Relaxed structures: Cd2GeSe4

Films of Cd2GeSe4 with (101) faces were cut to different thicknesses. Each has the bulk's composition, and bare surfaces. Indices refer to the conventional cell of the ordered crystal (I-42m). The in-plane lattice was held at the bulk's, and all atoms relaxed.

The (101) surface of Cd2GeSe4 (I-42m), 5.2 Å film, relaxed in HSE06:
7
Lattice="6.8826 -0.035 0 -2.7538 5.5418 0 0 0 16.675" pbc="T T F"
Se 2.52 2.794 6.435
Se -1.025 5.007 7.393
Cd 3.232 4.841 7.771
Ge 2.661 1.468 8.337
Cd -0.373 3.05 8.904
Se 4.82 1.001 9.282
Se 1.689 2.381 10.24

The (101) surface of Cd2GeSe4 (I-42m), 5.2 Å film, relaxed in PBEsol:
7
Lattice="6.7961 0 0 -2.6916 5.4167 0 0 0 16.675" pbc="T T F"
Se 2.48 2.773 6.43
Se -0.989 4.887 7.324
Cd 3.231 4.748 7.827
Ge 2.636 1.449 8.337
Cd -0.353 2.967 8.848
Se 4.777 0.998 9.351
Se 1.675 2.373 10.245

The (101) surface of Cd2GeSe4 (I-42m), 5.2 Å film, relaxed in r2SCAN:
7
Lattice="6.8523 -0.0374 0 -2.7437 5.5214 0 0 0 16.675" pbc="T T F"
Se 2.49 2.784 6.434
Se -1.031 4.986 7.372
Cd 3.206 4.804 7.807
Ge 2.649 1.46 8.337
Cd -0.353 3.036 8.868
Se 4.806 1.001 9.303
Se 1.691 2.387 10.241

The (101) surface of Cd2GeSe4 (I-42m), 10.5 Å film, relaxed in HSE06:
14
Lattice="6.8826 -0.035 0 -2.7538 5.5418 0 0 0 21.9237" pbc="T T F"
Se 2.409 2.675 6.307
Se -1.053 4.803 7.549
Cd 3.191 4.775 7.542
Ge 2.574 1.368 8.204
Se 4.731 0.869 9.102
Cd -0.782 3.147 9.607
Se 1.742 2.55 10.094
Se -1.81 4.24 11.83
Cd 1.992 1.071 12.317
Se 4.607 0.807 12.822
Ge -1.371 2.863 13.719
Se 0.836 2.286 14.375
Cd 2.424 4.393 14.382
Se 4.57 3.749 15.616

The (101) surface of Cd2GeSe4 (I-42m), 10.5 Å film, relaxed in PBEsol:
14
Lattice="6.7961 0 0 -2.6916 5.4167 0 0 0 21.9237" pbc="T T F"
Se 2.405 2.655 6.326
Se -0.981 4.664 7.538
Cd 3.206 4.694 7.621
Ge 2.557 1.361 8.234
Se 4.685 0.844 9.215
Cd -0.773 3.088 9.633
Se 1.75 2.589 10.121
Se -1.842 4.181 11.803
Cd 1.976 1.077 12.29
Se 4.573 0.788 12.708
Ge -1.35 2.797 13.689
Cd 2.397 4.292 14.302
Se 0.846 2.195 14.385
Se 4.506 3.699 15.598

The (101) surface of Cd2GeSe4 (I-42m), 10.5 Å film, relaxed in r2SCAN:
14
Lattice="6.8523 -0.0374 0 -2.7437 5.5214 0 0 0 21.9237" pbc="T T F"
Se 2.396 2.656 6.304
Se -1.05 4.773 7.544
Cd 3.165 4.742 7.569
Ge 2.559 1.361 8.207
Se 4.71 0.857 9.129
Cd -0.787 3.143 9.617
Se 1.74 2.567 10.097
Se -1.83 4.235 11.827
Cd 1.981 1.076 12.307
Se 4.592 0.798 12.795
Ge -1.363 2.854 13.717
Se 0.841 2.27 14.379
Cd 2.429 4.376 14.355
Se 4.556 3.729 15.62

The (101) surface of Cd2GeSe4 (I-42m), 15.7 Å film, relaxed in HSE06:
21
Lattice="6.8826 -0.035 0 -2.7538 5.5418 0 0 0 27.1723" pbc="T T F"
Se 2.432 2.627 6.258
Cd 3.165 4.73 7.52
Se -1.076 4.76 7.494
Ge 2.56 1.319 8.156
Se 4.702 0.813 9.092
Cd -0.815 3.104 9.555
Se 1.714 2.516 10.029
Se -1.907 4.211 11.737
Cd 1.961 1.039 12.235
Se 4.51 0.684 12.919
Ge 5.407 2.765 13.586
Se 0.724 2.258 14.253
Cd 1.981 4.504 14.937
Se 4.542 3.961 15.435
Se 3.707 0.051 17.144
Cd 4.765 2.422 17.618
Se 0.505 2.183 18.081
Ge 1.396 4.196 19.016
Cd 1.066 0.232 19.652
Se 3.603 3.63 19.678
Se 0.43 5.088 20.915

The (101) surface of Cd2GeSe4 (I-42m), 15.7 Å film, relaxed in PBEsol:
21
Lattice="6.7961 0 0 -2.6916 5.4167 0 0 0 27.1723" pbc="T T F"
Se 2.465 2.6 6.319
Se -1.001 4.62 7.523
Cd 3.184 4.642 7.662
Ge 2.557 1.303 8.228
Se 4.663 0.782 9.266
Cd -0.799 3.04 9.617
Se 1.73 2.554 10.089
Se -1.939 4.167 11.733
Cd 1.948 1.046 12.243
Se 4.476 0.667 12.884
Ge 5.341 2.761 13.586
Se 0.736 2.185 14.288
Cd 1.96 4.429 14.929
Se 4.512 3.995 15.44
Se 3.581 0.097 17.083
Cd 4.721 2.406 17.555
Se 0.531 2.106 17.906
Ge 1.387 4.099 18.944
Cd 1.04 0.199 19.511
Se 3.584 3.522 19.65
Se 0.409 4.956 20.854

The (101) surface of Cd2GeSe4 (I-42m), 15.7 Å film, relaxed in r2SCAN:
21
Lattice="6.8523 -0.0374 0 -2.7437 5.5214 0 0 0 27.1723" pbc="T T F"
Se 2.437 2.608 6.265
Se -1.067 4.73 7.496
Cd 3.144 4.696 7.565
Ge 2.554 1.309 8.168
Se 4.686 0.798 9.139
Cd -0.815 3.099 9.569
Se 1.716 2.53 10.037
Se -1.929 4.208 11.734
Cd 1.949 1.042 12.23
Se 4.49 0.676 12.915
Ge 5.376 2.764 13.586
Se 0.723 2.246 14.257
Cd 1.967 4.493 14.943
Se 4.528 3.974 15.439
Se 3.664 0.056 17.136
Cd 4.74 2.417 17.603
Se 0.508 2.164 18.033
Ge 1.388 4.172 19.004
Cd 1.076 0.226 19.607
Se 3.592 3.603 19.677
Se 0.424 5.049 20.908

The (101) surface of Cd2GeSe4 (I-42m), 21.0 Å film, relaxed in HSE06:
28
Lattice="6.8826 -0.035 0 -2.7538 5.5418 0 0 0 32.421" pbc="T T F"
Se 2.395 2.587 6.209
Se -1.112 4.721 7.441
Cd 3.129 4.69 7.471
Ge 2.524 1.278 8.107
Se 4.667 0.773 9.042
Cd -0.848 3.064 9.498
Se 1.678 2.475 9.98
Se -1.933 4.177 11.68
Cd 1.922 1.008 12.195
Se 4.475 0.651 12.863
Ge 5.371 2.732 13.53
Se 0.684 2.223 14.218
Cd 1.94 4.476 14.887
Se 4.506 3.94 15.368
Se 3.604 0.037 17.053
Cd 4.727 2.405 17.533
Se 0.399 2.081 18.203
Ge 1.291 4.16 18.891
Se 3.491 3.617 19.558
Cd 0.619 0.36 20.226
Se 0.422 5.347 20.741
Se -0.403 1.441 22.441
Cd 0.654 3.811 22.922
Se 3.278 3.538 23.379
Ge 0.04 0.044 24.313
Cd 3.838 1.587 24.95
Se -0.508 5.021 24.98
Se 5.958 0.902 26.211

The (101) surface of Cd2GeSe4 (I-42m), 21.0 Å film, relaxed in PBEsol:
28
Lattice="6.7961 0 0 -2.6916 5.4167 0 0 0 32.421" pbc="T T F"
Se 2.426 2.561 6.321
Se -1.033 4.582 7.516
Cd 3.153 4.601 7.66
Ge 2.525 1.263 8.23
Se 4.633 0.742 9.263
Cd -0.826 2.998 9.604
Se 1.699 2.512 10.091
Se -1.951 4.129 11.723
Cd 1.917 1.015 12.256
Se 4.452 0.629 12.867
Ge 5.318 2.721 13.575
Se 0.705 2.142 14.31
Cd 1.93 4.396 14.917
Se 4.487 3.974 15.41
Se 3.476 0.095 17.011
Cd 4.684 2.388 17.504
Se 0.424 2.003 18.111
Ge 1.282 4.092 18.846
Se 3.472 3.52 19.554
Cd 0.591 0.356 20.165
Se 0.445 5.32 20.698
Se -0.471 1.434 22.33
Cd 0.667 3.74 22.817
Se 3.273 3.443 23.158
Ge 0.026 0.021 24.191
Cd 3.782 1.537 24.761
Se -0.47 4.861 24.905
Se 5.847 0.884 26.1

The (101) surface of Cd2GeSe4 (I-42m), 21.0 Å film, relaxed in r2SCAN:
28
Lattice="6.8523 -0.0374 0 -2.7437 5.5214 0 0 0 32.421" pbc="T T F"
Se 2.401 2.566 6.225
Se -1.101 4.69 7.449
Cd 3.11 4.654 7.523
Ge 2.52 1.267 8.128
Se 4.653 0.756 9.097
Cd -0.846 3.057 9.519
Se 1.682 2.488 9.997
Se -1.949 4.173 11.685
Cd 1.913 1.011 12.202
Se 4.46 0.642 12.865
Ge 5.346 2.728 13.538
Se 0.686 2.208 14.237
Cd 1.93 4.464 14.899
Se 4.495 3.954 15.377
Se 3.558 0.045 17.044
Cd 4.701 2.398 17.522
Se 0.397 2.065 18.184
Ge 1.277 4.149 18.883
Se 3.475 3.595 19.556
Cd 0.61 0.364 20.219
Se 0.422 5.351 20.736
Se -0.428 1.44 22.424
Cd 0.646 3.798 22.902
Se 3.268 3.51 23.324
Ge 0.04 0.035 24.293
Cd 3.836 1.573 24.898
Se -0.501 4.988 24.971
Se 5.929 0.877 26.196
